Relaxed structures from a DFT study of Si on Ga's site at the threading screw (c-type) dislocation in GaN (P63mc)

They can include metastable forms and reference structures, such as a clean host or a free molecule. Learned potentials proposed many of the starting structures, and made any amorphous part.

The defect in the dipole's cell (Ga335N336Si, charge +1), relaxed in r2SCAN:
672
Lattice="17.5781 -19.2567 2.5678 20.6375 19.2567 -2.5087 0 0 10.3674" pbc="T T T"
N 15.38 13.274 -1.435
N 20.154 10.534 -1.26
N 23.324 10.557 -1.307
N 24.895 13.335 -1.295
N 18.555 13.288 -1.217
N 21.723 13.319 -1.175
N 20.1 16.082 -0.972
N 23.28 16.098 -1
Ga 13.76 8.672 -0.945
Ga 26.531 8.741 -0.87
Ga 15.353 11.425 -0.836
Ga 15.359 5.931 -0.681
Ga 24.946 5.984 -0.667
Ga 16.955 8.682 -0.708
Ga 23.343 8.724 -0.668
Ga 24.928 11.485 -0.731
Ga 20.151 8.701 -0.612
Ga 18.547 11.436 -0.642
Ga 21.738 11.465 -0.609
Ga 16.938 14.173 -0.606
Ga 18.56 5.948 -0.527
Ga 21.755 5.967 -0.521
Ga 20.125 14.207 -0.483
Ga 23.317 14.226 -0.518
Ga 23.357 3.236 -0.359
Ga 16.973 3.202 -0.345
Ga 20.169 3.215 -0.295
Ga 18.493 16.955 -0.278
N 4.23 3.234 -0.25
Ga 21.687 16.966 -0.238
Ga 12.203 0.459 0.009
Ga 15.399 0.463 -0.021
Ga 18.587 0.465 -0.012
Ga 21.757 0.476 -0.009
N 7.488 3.22 0.053
N 9.26 0.387 0.228
Ga 2.609 2.286 0.233
N 32.626 3.281 0.239
Ga 5.816 2.283 0.35
Ga 23.389 -2.276 0.35
Ga 34.359 2.27 0.449
Ga 13.835 -2.278 0.478
N 9.055 5.934 0.487
Ga 26.553 -2.27 0.56
N 31.233 6.041 0.564
N 10.627 8.686 0.671
Ga 24.981 -5.044 0.753
N 8.947 -3.133 0.777
N 10.742 3.2 0.793
N 29.674 3.316 0.778
N 29.657 8.768 0.775
N 7.431 -5.911 0.926
Ga 12.251 -5.009 0.916
Ga 10.637 -2.235 0.937
Ga 9.049 2.378 0.862
Ga 7.393 5.02 0.864
Ga 31.163 0.424 0.985
Ga 32.879 5.12 0.977
N 12.231 5.926 0.95
N 28.049 6.018 0.962
N 13.803 8.678 1.011
Ga 28.144 -5.055 1.147
N 31.327 -3.202 1.08
Ga 8.991 7.762 1.131
N 26.482 8.758 1.083
N 15.394 11.432 1.117
Ga 10.658 -7.749 1.163
Si 31.221 2.638 1.241
N 16.976 8.672 1.246
N 24.897 11.509 1.223
N 5.806 -3.155 1.312
N 15.387 5.903 1.276
N 24.923 5.958 1.29
N 20.153 8.694 1.34
N 23.325 8.72 1.286
N 18.56 11.451 1.31
N 21.73 11.477 1.344
N 16.973 14.218 1.343
Ga 29.743 -7.828 1.409
Ga 9.065 -4.969 1.369
N 13.815 3.124 1.419
N 26.547 3.189 1.355
Ga 10.589 5.009 1.374
Ga 29.7 5.168 1.418
N 18.572 5.919 1.428
N 21.753 5.938 1.434
N 23.304 14.258 1.435
Ga 7.481 -7.752 1.512
N 34.509 -3.213 1.474
Ga 29.669 -2.303 1.466
Ga 12.173 7.767 1.512
N 20.135 14.235 1.469
Ga 31.323 -5.075 1.622
N 28.2 0.407 1.602
N 16.995 3.153 1.612
N 23.37 3.179 1.6
Ga 28.109 7.857 1.581
Ga 13.766 10.516 1.613
N 32.825 -0.465 1.661
N 7.155 -0.364 1.66
N 20.184 3.168 1.662
Ga 26.522 10.593 1.727
N 18.538 16.999 1.673
N 21.7 17.004 1.715
Ga 5.874 -5.02 1.784
N 0.987 -0.405 1.848
N 4.145 -0.386 1.802
Ga 13.764 5.013 1.847
Ga 26.549 5.079 1.841
Ga 15.359 7.764 1.814
Ga 15.368 13.248 1.798
Ga 7.391 -2.246 1.886
N 35.996 -0.402 1.91
N 29.469 -0.3 1.856
N 15.431 0.388 1.935
N 18.613 0.411 1.944
N 21.801 0.419 1.949
N 24.992 0.425 1.923
Ga 28.188 2.341 1.85
Ga 24.94 7.82 1.857
Ga 16.958 10.512 1.863
Ga 23.339 10.563 1.922
Ga 24.925 13.331 1.933
N 12.26 0.283 1.965
Ga 12.24 2.213 2.039
Ga 18.558 7.777 1.977
Ga 21.752 7.798 1.992
Ga 20.149 10.536 1.969
Ga 18.546 13.275 2.009
Ga 32.878 -2.323 2.074
Ga 16.967 5.029 2.077
Ga 20.165 5.042 2.147
Ga 23.358 5.058 2.079
Ga 21.732 13.301 2.053
Ga 4.238 -2.275 2.181
N 20.23 -2.33 2.243
N 2.598 2.35 2.189
Ga 23.311 16.063 2.226
N 18.573 -16.029 2.263
N 17.035 -2.337 2.269
N 23.433 -2.327 2.31
Ga 8.802 0.343 2.305
Ga 15.398 2.281 2.3
Ga 24.976 2.324 2.266
N 5.794 2.378 2.299
Ga 20.115 16.041 2.256
N 15.316 -16.038 2.353
N 13.85 -2.359 2.43
Ga 18.587 2.293 2.378
Ga 21.781 2.303 2.376
N 34.387 2.354 2.398
N 16.987 -13.294 2.531
N 20.202 -13.292 2.516
N 18.63 -5.07 2.477
N 21.828 -5.069 2.514
N 26.659 -2.324 2.54
N 18.61 -10.552 2.616
N 17.024 -7.806 2.637
N 20.223 -7.811 2.611
N 15.434 -5.073 2.586
Ga 34.337 0.425 2.643
Ga 2.576 0.46 2.585
Ga 5.704 0.473 2.58
N 13.791 -13.261 2.715
N 23.421 -13.301 2.685
N 21.818 -10.555 2.679
N 15.414 -10.537 2.711
N 23.424 -7.81 2.737
N 25.027 -5.055 2.708
Ga 13.857 -0.457 2.744
Ga 17.024 -0.454 2.687
Ga 20.204 -0.45 2.683
Ga 23.39 -0.439 2.696
Ga 26.588 -0.419 2.659
Ga 37.605 0.449 2.66
Ga 16.971 -16.976 2.815
N 13.827 -7.797 2.813
N 8.964 2.268 2.82
N 7.421 5.051 2.817
N 25.022 -10.563 2.901
N 12.242 -5.079 2.868
N 10.684 -2.416 2.896
N 31.196 2.805 2.92
N 32.891 5.17 2.921
N 12.215 -10.503 2.953
N 26.616 -7.804 3.009
Ga 18.632 -3.202 2.966
Ga 21.819 -3.198 2.99
Ga 4.189 3.205 2.975
Ga 18.597 -14.226 3.075
Ga 21.787 -14.228 3.147
N 10.617 -7.749 3.12
N 28.226 -5.031 3.106
Ga 15.457 -3.203 3.063
Ga 25.018 -3.175 3.144
Ga 10.72 -0.53 3.099
N 9.037 7.75 3.089
Ga 15.404 -14.224 3.175
Ga 20.203 -11.473 3.243
Ga 17.041 -5.954 3.204
Ga 20.221 -5.957 3.171
Ga 17.019 -11.47 3.26
Ga 18.622 -8.714 3.26
Ga 21.805 -8.716 3.313
Ga 23.404 -5.953 3.286
N 9.013 -4.977 3.33
Ga 7.372 3.17 3.264
N 10.634 4.958 3.335
Ga 23.387 -11.479 3.393
Ga 13.842 -11.434 3.435
Ga 15.444 -8.703 3.359
N 29.794 -7.811 3.366
Ga 13.866 -5.955 3.393
Ga 12.31 -3.228 3.365
Ga 32.917 3.292 3.4
N 29.605 5.18 3.365
Ga 24.985 -8.724 3.516
N 7.433 -7.733 3.469
N 29.946 -2.314 3.47
N 12.215 7.732 3.469
N 28.062 7.857 3.536
Ga 12.252 -8.669 3.599
Ga 26.579 -5.954 3.568
N 31.41 -5.069 3.577
N 13.805 10.5 3.568
Ga 10.661 -11.395 3.743
Ga 10.662 -5.91 3.738
N 5.841 -4.969 3.742
Ga 28.221 -3.189 3.658
Ga 30.197 -0.419 3.667
Ga 8.983 5.907 3.711
N 26.488 10.593 3.682
N 15.396 13.264 3.748
Ga 28.16 -8.733 3.84
N 7.425 -2.165 3.845
N 28.086 2.28 3.805
N 13.811 4.972 3.804
N 26.499 5.045 3.8
Ga 31.313 6.012 3.785
N 15.393 7.742 3.769
N 24.914 7.802 3.813
N 16.983 10.508 3.815
Ga 9.067 -8.656 3.928
N 18.574 7.76 3.93
N 21.748 7.779 3.945
Ga 10.58 8.672 3.898
N 20.158 10.53 3.921
N 23.324 10.559 3.877
N 24.895 13.341 3.889
Ga 29.761 -5.982 3.99
Ga 9.08 -3.15 3.982
N 32.973 -2.222 4.036
N 12.253 2.172 3.983
Ga 10.569 3.125 3.986
Ga 29.704 3.369 3.988
N 16.989 4.997 4.031
N 23.339 5.025 4.033
Ga 29.708 8.764 4.002
N 18.569 13.28 3.959
N 21.728 13.317 4.008
N 4.244 -2.228 4.136
N 20.168 5.012 4.1
Ga 7.478 -5.908 4.154
N 24.946 2.277 4.221
Ga 12.164 5.911 4.178
Ga 28.101 6.053 4.222
Ga 13.762 8.67 4.239
N 20.118 16.075 4.212
N 23.286 16.098 4.182
Ga 31.397 -3.288 4.334
N 15.405 2.24 4.254
N 18.592 2.257 4.333
N 21.776 2.265 4.331
Ga 26.517 8.766 4.317
Ga 15.36 11.418 4.349
Ga 5.889 -3.165 4.537
N 2.621 0.499 4.538
N 5.836 0.532 4.513
Ga 15.361 5.929 4.503
Ga 24.939 5.989 4.519
Ga 16.957 8.678 4.475
Ga 23.34 8.725 4.516
Ga 18.553 11.431 4.537
Ga 24.924 11.493 4.454
N 17.006 -0.49 4.642
N 20.206 -0.484 4.638
N 26.6 -0.452 4.63
N 34.426 0.496 4.617
N 37.636 0.492 4.614
Ga 13.758 3.187 4.642
Ga 26.552 3.268 4.587
Ga 20.153 8.698 4.57
Ga 21.739 11.463 4.574
Ga 16.958 14.165 4.561
Ga 34.516 -3.227 4.684
N 13.792 -0.504 4.7
N 23.399 -0.483 4.652
Ga 18.562 5.945 4.657
Ga 21.756 5.964 4.663
Ga 20.133 14.202 4.7
Ga 23.319 14.227 4.665
N 16.973 -16.915 4.77
Ga 16.977 3.2 4.838
Ga 23.367 3.231 4.83
N 18.624 -3.223 4.921
N 21.836 -3.224 4.947
Ga 7.499 -0.4 4.898
N 31.182 0.545 4.874
Ga 28.075 0.671 4.9
N 4.234 3.231 4.933
Ga 20.177 3.211 4.889
Ga 18.52 16.944 4.906
Ga 21.699 16.965 4.943
N 18.598 -14.179 5.028
N 15.41 -3.223 5.019
Ga 4.24 -0.447 5.033
N 15.4 -14.18 5.129
N 21.796 -14.173 5.1
N 20.228 -5.965 5.125
N 25.057 -3.216 5.108
Ga 1.028 -0.46 5.07
Ga 32.823 -0.462 5.062
Ga 36.037 -0.473 5.107
N 10.466 -0.401 5.08
Ga 24.976 0.499 5.121
N 17.01 -11.441 5.213
N 20.21 -11.444 5.196
N 18.619 -8.703 5.213
N 17.022 -5.957 5.158
N 23.436 -5.971 5.242
Ga 12.206 0.459 5.192
Ga 15.405 0.463 5.162
Ga 18.601 0.464 5.171
Ga 21.792 0.474 5.172
N 7.488 3.217 5.236
N 23.412 -11.461 5.346
N 15.419 -8.684 5.313
N 21.823 -8.712 5.266
N 13.808 -5.944 5.349
N 12.176 -3.192 5.328
N 32.831 3.249 5.338
N 13.824 -11.399 5.388
N 9.261 0.387 5.411
Ga 2.617 2.283 5.417
Ga 18.581 -16.057 5.487
N 25.022 -8.735 5.471
N 26.632 -5.982 5.523
Ga 17.027 -2.282 5.498
Ga 20.22 -2.282 5.47
Ga 23.413 -2.276 5.536
Ga 5.818 2.28 5.533
Ga 15.39 -16.069 5.56
N 12.21 -8.669 5.554
N 28.287 -3.213 5.604
Ga 34.455 2.265 5.625
Ga 20.192 -13.303 5.745
N 10.619 -11.406 5.697
N 10.597 -5.911 5.697
Ga 18.628 -5.032 5.707
Ga 21.814 -5.036 5.743
Ga 13.838 -2.276 5.662
N 9.053 5.926 5.67
N 31.259 5.995 5.746
Ga 17.015 -13.303 5.758
Ga 18.615 -10.545 5.845
N 28.207 -8.751 5.796
Ga 20.215 -7.791 5.84
Ga 15.442 -5.026 5.817
Ga 26.614 -2.29 5.766
Ga 23.375 -13.315 5.911
Ga 21.798 -10.553 5.907
Ga 15.446 -10.518 5.945
N 9.025 -8.664 5.883
Ga 17.035 -7.778 5.868
N 29.811 -5.989 5.944
Ga 24.996 -5.039 5.932
Ga 31.265 2.281 5.94
N 29.621 3.268 5.934
N 10.624 8.669 5.853
Ga 13.872 -13.242 5.958
Ga 13.849 -7.766 6.045
Ga 23.399 -7.801 5.965
N 8.948 -3.129 5.961
Ga 9.049 2.376 6.045
N 10.742 3.196 5.977
Ga 7.391 5.016 6.047
N 29.669 8.752 5.959
Ga 24.982 -10.575 6.126
N 7.431 -5.903 6.11
Ga 12.254 -5.004 6.1
Ga 10.639 -2.233 6.12
Ga 32.895 5.047 6.14
N 12.231 5.919 6.134
Ga 12.258 -10.502 6.184
Ga 26.574 -7.816 6.233
N 28.083 5.991 6.174
N 13.804 8.662 6.194
Ga 10.66 -7.74 6.347
Ga 28.165 -5.06 6.321
N 31.42 -3.219 6.258
Ga 8.987 7.752 6.315
N 26.494 8.746 6.272
N 15.403 11.395 6.301
N 16.982 8.656 6.43
N 24.904 11.504 6.409
N 5.809 -3.152 6.495
N 26.567 3.147 6.544
N 15.389 5.896 6.46
N 24.934 5.944 6.473
N 20.161 8.68 6.524
N 23.332 8.712 6.47
N 18.577 11.417 6.49
N 21.737 11.47 6.528
N 17.014 14.127 6.513
Ga 29.752 -7.828 6.594
Ga 9.067 -4.965 6.553
N 34.56 -3.222 6.63
Ga 29.758 -2.313 6.628
N 13.815 3.12 6.603
Ga 10.588 5.005 6.558
Ga 29.736 5.076 6.592
N 18.576 5.911 6.611
N 21.761 5.929 6.618
N 23.31 14.256 6.619
Ga 7.479 -7.744 6.697
Ga 12.172 7.758 6.696
N 20.146 14.223 6.655
Ga 31.346 -5.083 6.822
N 7.159 -0.363 6.844
N 28.375 0.34 6.787
N 16.997 3.149 6.796
N 20.188 3.163 6.845
N 23.38 3.166 6.786
Ga 28.125 7.837 6.77
Ga 13.767 10.497 6.796
Ga 26.528 10.584 6.912
N 18.545 16.979 6.866
N 21.708 17.004 6.898
Ga 5.874 -5.016 6.968
N 1.008 -0.407 7.027
N 4.152 -0.385 6.984
N 32.924 -0.445 7.021
Ga 13.764 5.009 7.031
Ga 26.561 5.055 7.024
Ga 15.362 7.756 6.998
Ga 24.948 7.81 7.041
Ga 16.967 10.494 7.047
Ga 15.383 13.208 6.977
Ga 7.394 -2.244 7.069
N 36.062 -0.419 7.071
N 12.261 0.281 7.148
N 15.433 0.386 7.118
N 18.616 0.409 7.127
N 21.811 0.414 7.129
N 25.023 0.391 7.082
Ga 28.225 2.317 7.089
Ga 23.346 10.556 7.106
Ga 24.93 13.328 7.118
Ga 32.95 -2.374 7.246
N 29.58 -0.384 7.167
Ga 12.239 2.21 7.223
Ga 18.564 7.769 7.161
Ga 21.76 7.788 7.176
Ga 20.162 10.518 7.154
Ga 18.576 13.229 7.195
Ga 21.742 13.295 7.237
Ga 16.969 5.025 7.261
Ga 20.17 5.037 7.331
Ga 23.366 5.048 7.264
N 18.59 -16.028 7.444
Ga 4.242 -2.274 7.365
N 20.229 -2.332 7.426
Ga 24.985 2.298 7.449
N 2.601 2.351 7.375
Ga 20.132 16.033 7.44
Ga 23.317 16.061 7.41
N 15.377 -16.03 7.524
N 17.035 -2.338 7.452
N 23.43 -2.338 7.493
Ga 8.805 0.343 7.489
Ga 15.398 2.279 7.484
N 5.795 2.38 7.483
N 13.85 -2.36 7.613
Ga 18.589 2.29 7.562
Ga 21.784 2.298 7.561
N 34.415 2.342 7.596
N 16.997 -13.29 7.714
N 20.205 -13.293 7.7
N 18.628 -5.071 7.661
N 21.823 -5.073 7.697
N 26.652 -2.393 7.731
N 18.611 -10.551 7.799
N 17.023 -7.807 7.821
N 20.22 -7.813 7.794
N 15.433 -5.074 7.77
Ga 31.373 0.377 7.829
Ga 34.495 0.434 7.84
Ga 37.642 0.447 7.842
Ga 2.587 0.461 7.769
Ga 5.708 0.474 7.764
N 13.805 -13.268 7.915
N 23.42 -13.307 7.868
N 21.816 -10.559 7.861
N 15.415 -10.538 7.898
N 23.417 -7.821 7.919
N 25.013 -5.082 7.887
Ga 13.858 -0.459 7.927
Ga 17.025 -0.456 7.87
Ga 20.206 -0.452 7.865
Ga 23.39 -0.45 7.88
Ga 26.551 -0.494 7.901
Ga 16.998 -16.978 7.998
N 13.826 -7.801 7.998
N 8.964 2.269 8.004
N 31.234 2.276 7.98
N 7.42 5.05 8.001
N 25.015 -10.581 8.082
N 12.217 -10.513 8.139
N 12.243 -5.08 8.052
Ga 18.63 -3.203 8.15
N 10.685 -2.417 8.08
N 32.842 5.044 8.105
N 26.596 -7.852 8.187
Ga 15.457 -3.204 8.247
Ga 21.811 -3.203 8.175
Ga 4.19 3.206 8.16
Ga 18.602 -14.227 8.258
Ga 21.787 -14.232 8.331
N 10.62 -7.753 8.304
N 28.176 -5.17 8.272
Ga 24.991 -3.207 8.334
Ga 10.721 -0.531 8.284
N 9.034 7.748 8.273
Ga 15.422 -14.226 8.357
Ga 17.021 -11.47 8.443
Ga 20.202 -11.475 8.427
Ga 18.62 -8.715 8.444
Ga 17.039 -5.956 8.389
Ga 20.216 -5.959 8.355
Ga 7.373 3.17 8.449
Ga 15.442 -8.706 8.545
Ga 21.799 -8.722 8.496
N 29.79 -7.851 8.548
Ga 23.39 -5.967 8.47
N 9.015 -4.979 8.514
Ga 12.31 -3.229 8.549
N 29.855 -2.688 8.53
Ga 32.826 3.167 8.535
N 10.633 4.958 8.519
Ga 23.382 -11.488 8.577
Ga 13.842 -11.445 8.622
Ga 13.865 -5.958 8.577
N 29.671 5.008 8.551
Ga 24.969 -8.748 8.701
N 7.439 -7.74 8.653
N 12.212 7.731 8.654
N 28.086 7.803 8.722
Ga 12.251 -8.678 8.783
Ga 26.537 -6.02 8.756
N 31.418 -5.158 8.768
Ga 28.138 -3.363 8.827
N 13.798 10.501 8.753
Ga 10.667 -11.431 8.919
Ga 10.662 -5.914 8.922
N 5.845 -4.971 8.926
Ga 8.982 5.907 8.895
N 26.496 10.574 8.866
Ga 28.152 -8.754 9.022
N 7.427 -2.165 9.028
N 28.058 2.246 9.038
N 13.809 4.972 8.988
N 26.497 5.028 8.975
Ga 31.303 5.972 8.976
N 15.391 7.744 8.953
N 24.917 7.796 8.995
N 16.977 10.514 9.001
Ga 9.072 -8.669 9.11
Ga 29.595 -0.926 9.122
N 18.572 7.763 9.114
N 21.747 7.781 9.129
Ga 10.578 8.671 9.082
Ga 29.752 -6.028 9.17
Ga 9.081 -3.152 9.165
N 33.062 -2.509 9.166
N 12.25 2.171 9.167
Ga 10.568 3.125 9.169
Ga 29.768 3.168 9.177
N 16.987 4.998 9.215
N 23.337 5.029 9.217
Ga 29.713 8.744 9.186
Ga 7.481 -5.913 9.337
N 4.248 -2.228 9.321
N 20.166 5.015 9.284
N 15.401 2.24 9.438
N 24.923 2.271 9.401
Ga 12.163 5.911 9.361
Ga 28.132 5.978 9.378
Ga 31.375 -3.364 9.5
N 18.586 2.258 9.517
N 21.763 2.267 9.514
N 31.321 -0.3 9.607
Ga 5.891 -3.166 9.721
N 2.625 0.501 9.723
N 5.837 0.534 9.697
N 16.996 -0.492 9.825
N 20.181 -0.487 9.819
N 23.335 -0.487 9.833
N 26.398 -0.503 9.843
N 34.474 0.474 9.787
N 37.649 0.49 9.8
Ga 13.756 3.187 9.825
Ga 26.548 3.247 9.762
Ga 34.591 -3.363 9.884
N 13.788 -0.506 9.884
N 16.979 -16.917 9.959
Ga 28.026 0.481 10.01
N 18.615 -3.228 10.105
N 21.817 -3.231 10.131
Ga 33.077 -0.798 10.065
Ga 7.499 -0.4 10.082
N 18.595 -14.179 10.213
N 15.405 -3.226 10.204
Ga 4.243 -0.446 10.219
N 15.397 -14.187 10.314
N 21.794 -14.173 10.284
N 17.016 -5.964 10.343
N 20.222 -5.97 10.309
N 25.016 -3.242 10.291
Ga 1.038 -0.46 10.26
Ga 36.073 -0.478 10.322
N 10.464 -0.402 10.265
Ga 24.891 0.509 10.33
N 17.005 -11.445 10.397
N 20.207 -11.445 10.38
N 18.615 -8.707 10.397
N 23.424 -5.98 10.427
N 23.41 -11.463 10.531
N 15.41 -8.699 10.499
N 21.818 -8.715 10.45
N 13.805 -5.951 10.534
N 12.174 -3.195 10.513
N 13.804 -11.442 10.575
Ga 18.583 -16.055 10.673
N 12.207 -8.685 10.739
N 25.016 -8.74 10.658
N 26.613 -5.993 10.716
Ga 17.022 -2.283 10.682
Ga 20.208 -2.284 10.655
Ga 15.393 -16.066 10.76
N 28.216 -3.23 10.793
Ga 17.009 -13.304 10.944
Ga 20.19 -13.303 10.929
N 10.618 -11.449 10.876
N 10.596 -5.918 10.882
Ga 18.623 -5.036 10.891
Ga 21.806 -5.04 10.927
Ga 18.611 -10.547 11.03
N 28.2 -8.756 10.98
Ga 20.211 -7.794 11.025
Ga 15.438 -5.03 11.001
Ga 13.836 -13.298 11.128
Ga 23.374 -13.315 11.095
Ga 21.795 -10.555 11.091
Ga 15.431 -10.539 11.126
N 9.027 -8.682 11.066
Ga 17.028 -7.787 11.052
Ga 23.394 -7.805 11.15
N 29.785 -5.993 11.129
Ga 13.844 -7.775 11.228
Ga 24.98 -10.576 11.312
Ga 12.249 -10.522 11.366
Ga 26.569 -7.819 11.421
